Relaxed surfaces of YHfN2 (R-3m)

Miller indices refer to the conventional cell with roughly a = 3.4 Å, c = 15.8 Å. A slab's termination, or an adsorbate's site, needn't be the most stable one. Unless it was free, the lattice is the bulk crystal's, which may come from another functional.

A (10-14) slab with N added as an adsorbate (Hf8N17Y8), relaxed in RPBE with the first 16 atoms held:
33
Lattice="6.6613 0 0 0 6.7281 0 0 0 22.5508" pbc="T T F"
N 0 3.595 6.449
N 3.331 3.595 6.449
Y 1.665 1.764 6.488
Y 4.996 1.764 6.488
N 0 6.7 6.523
N 3.331 6.7 6.523
Hf 1.665 5.144 6.645
Hf 4.996 5.144 6.645
N 1.665 5.21 8.722
N 4.996 5.21 8.722
N 1.665 1.649 8.835
N 4.996 1.649 8.835
Hf 0 0.102 8.885
Hf 3.331 0.102 8.885
Y 0 3.395 8.888
Y 3.331 3.395 8.888
N 3.335 0.144 11.219
N 6.657 0.144 11.219
Hf 1.665 1.712 11.216
Hf 4.996 1.696 11.18
Y 1.665 5.123 11.182
Y 4.996 5.114 11.177
N 3.34 3.316 11.34
N 6.651 3.316 11.34
N 1.665 1.767 13.242
N 4.996 1.82 13.523
Hf 0.001 3.377 13.498
Hf 3.33 3.377 13.498
N 1.665 4.947 13.589
N 4.996 4.917 13.637
Y 0.007 0.034 13.652
Y 3.323 0.034 13.652
N 1.665 1.963 14.646
